Relaxed structures: In0.1875Al0.3125Ga0.5As/In0.5Al0.5As0.625Sb0.375 on InP(001)

Each layer is strained to the substrate's lattice, and an alloy is one quasirandom cell.

A superlattice of the two layers (Al18As39Ga12In18Sb9), relaxed in r2SCAN:
96
Lattice="8.3226 0 0 0 8.3226 0 0 0 35.3723" pbc="T T T"
Ga 4.189 4.178 0.683
Al 4.167 8.315 0.744
In 0.03 8.292 0.817
Al 8.32 4.194 0.852
As 2.144 4.202 2.109
As 6.202 4.174 2.145
As 2.215 8.302 2.242
As 6.145 8.32 2.228
Ga 2.139 2.125 3.486
Ga 6.198 2.11 3.534
Al 2.139 6.216 3.559
Ga 6.192 6.222 3.56
As 0.029 2.173 4.787
As 0.007 6.15 4.834
As 4.144 2.097 4.929
As 4.164 6.236 4.984
In 0.033 0.02 6.283
Ga 4.148 0.027 6.318
Ga 0.027 4.14 6.263
Ga 4.15 4.144 6.306
As 6.247 4.07 7.598
As 6.161 0.1 7.709
As 2.092 4.159 7.689
As 2.179 0 7.803
Al 2.108 2.112 9.095
Ga 6.209 2.123 9.088
Al 2.115 6.207 9.102
In 6.211 6.208 9.103
As 8.32 2.17 10.396
As 4.158 2.102 10.507
As 0.102 6.148 10.491
As 4.062 6.224 10.603
In 0.009 0.025 11.908
Al 4.146 0.023 11.896
Al 0.018 4.133 11.876
Ga 4.135 4.136 11.931
As 6.251 4.151 13.234
As 6.133 0.001 13.34
As 2.057 4.13 13.297
As 2.186 0.02 13.361
Al 2.09 6.23 14.641
Ga 6.215 6.202 14.64
Ga 2.089 2.084 14.702
Ga 6.218 2.111 14.657
As 8.299 2.057 16.006
As 4.145 6.143 16.01
As 8.318 6.254 15.951
As 4.168 2.165 16.056
In 0.057 4.173 17.535
Al 4.093 4.169 17.457
In 4.189 8.301 17.519
In 8.266 8.294 17.604
As 2.219 4.163 19.002
Sb 6.109 4.244 19.109
As 2.103 8.321 19.059
As 6.187 8.238 19.216
In 2.194 2.083 20.601
In 2.191 6.242 20.607
Al 6.091 6.315 20.709
In 6.133 2.028 20.752
Sb 8.245 6.182 22.188
Sb 0.053 2.138 22.331
As 4.219 6.28 22.283
As 4.109 2.051 22.393
Al 4.106 4.191 23.635
Al 4.159 8.299 23.744
Al 0.1 4.213 23.881
In 8.296 8.27 23.988
As 2.177 4.276 25.175
Sb 6.183 4.16 25.268
As 2.255 8.216 25.268
As 6.039 8.316 25.364
In 2.188 2.096 26.692
Al 2.234 6.233 26.682
Al 6.08 2.001 26.787
Al 6.087 6.312 26.789
Sb 0.032 6.285 28.136
As 4.125 6.166 28.242
Sb 8.234 2.026 28.271
As 4.219 2.144 28.343
Al 4.119 4.183 29.694
In 4.157 8.286 29.817
In 0.064 4.202 29.936
In 8.3 8.262 30.073
As 2.282 4.167 31.299
Sb 6.071 4.273 31.432
As 2.157 8.32 31.475
As 6.139 8.21 31.552
In 6.107 2.028 33.042
In 2.248 2.133 32.957
In 2.248 6.196 32.97
Al 6.068 6.312 33.077
Sb 8.261 6.141 34.491
Sb 0.038 2.182 34.592
As 4.233 6.27 34.691
As 4.151 2.065 34.761
